Relaxed structures: Fm-3m Al(100) on I-42d CuInTe2(001)

5 cells of Al(100) on 1 of CuInTe2(001), with [031] along [100]; the film is strained by −1.3% and −1.3% in the plane and +1.6% along its normal. The learned potential PET-MAD placed the film on the substrate, for up to three pairs of terminations. DFT then relaxed up to 6 Å on each side of the interface, with the rest of the substrate held and the rest of the film rigid, and the same atoms of each slab alone.

The interface (Al30Cu8In8Te16), relaxed in r2SCAN+rVV10:
62
Lattice="6.2088 0 0 0 6.2088 0 0 0 50.4" pbc="T T F"
Te 1.667 4.446 7.097
Cu 0.487 3.672 9.126
In 2.628 5.711 9.216
Te 1.563 1.746 10.532
Te 4.738 4.439 10.584
Cu 3.118 3.091 12.104
In 0.004 0.044 12.153
Te 4.444 1.552 13.68
Te 1.765 4.657 13.68
Cu 3.104 0 15.23
In 0 3.104 15.23
Te 1.552 1.34 16.781
Te 4.657 4.869 16.781
Cu 0 0 18.332
In 3.104 3.104 18.332
Te 4.869 1.552 19.883
Te 1.34 4.657 19.883
In 3.104 0 21.434
Cu 0 3.104 21.434
Te 1.552 1.765 22.985
Te 4.657 4.444 22.985
In 0 0 24.535
Cu 3.104 3.104 24.535
Te 4.444 1.552 26.086
Te 1.765 4.657 26.086
In 0 3.052 27.623
Cu 3.13 0.03 27.658
Te 1.542 1.334 29.189
Te 4.744 4.877 29.223
In 2.303 3.808 30.483
Te 4.729 1.711 31.221
Cu 0.004 5.218 31.469
Al 1.825 4.718 33.116
Al 0.606 0.928 33.182
Al 2.97 2.22 33.228
Al 5.566 3.486 33.196
Al 4.304 5.893 33.178
Al 2.455 0.342 35.187
Al 4.918 1.584 35.184
Al 1.156 2.872 35.196
Al 3.679 4.045 35.185
Al 6.171 5.351 35.246
Al 0.569 0.985 37.213
Al 3.042 2.222 37.2
Al 5.527 3.465 37.217
Al 1.811 4.706 37.23
Al 4.291 5.959 37.211
Al 2.43 0.363 39.236
Al 4.914 1.605 39.236
Al 1.188 2.847 39.236
Al 3.672 4.088 39.236
Al 6.155 5.33 39.236
Al 0.565 0.983 41.272
Al 3.048 2.225 41.272
Al 5.532 3.466 41.272
Al 1.806 4.708 41.272
Al 4.29 5.95 41.272
Al 2.428 0.361 43.32
Al 4.912 1.603 43.32
Al 1.186 2.845 43.32
Al 3.67 4.087 43.32
Al 6.153 5.328 43.32

The strained slab of Fm-3m Al(100) alone (Al30), relaxed in r2SCAN+rVV10:
30
Lattice="6.2088 0 0 0 6.2088 0 0 0 24" pbc="T T F"
Al 0.569 1.003 7.048
Al 3.053 2.245 7.048
Al 5.536 3.487 7.048
Al 1.811 4.729 7.048
Al 4.294 5.97 7.048
Al 2.432 0.383 9.052
Al 4.915 1.624 9.052
Al 1.19 2.866 9.052
Al 3.674 4.108 9.052
Al 6.157 5.35 9.052
Al 0.569 1.004 11.036
Al 3.053 2.245 11.036
Al 5.537 3.487 11.036
Al 1.811 4.729 11.036
Al 4.295 5.971 11.036
Al 2.432 0.383 13.017
Al 4.916 1.624 13.017
Al 1.19 2.866 13.017
Al 3.674 4.108 13.017
Al 6.158 5.35 13.017
Al 0.567 1.002 15.053
Al 3.05 2.244 15.053
Al 5.534 3.486 15.053
Al 1.809 4.728 15.053
Al 4.292 5.97 15.053
Al 2.43 0.381 17.101
Al 4.914 1.623 17.101
Al 1.188 2.864 17.101
Al 3.672 4.106 17.101
Al 6.155 5.348 17.101
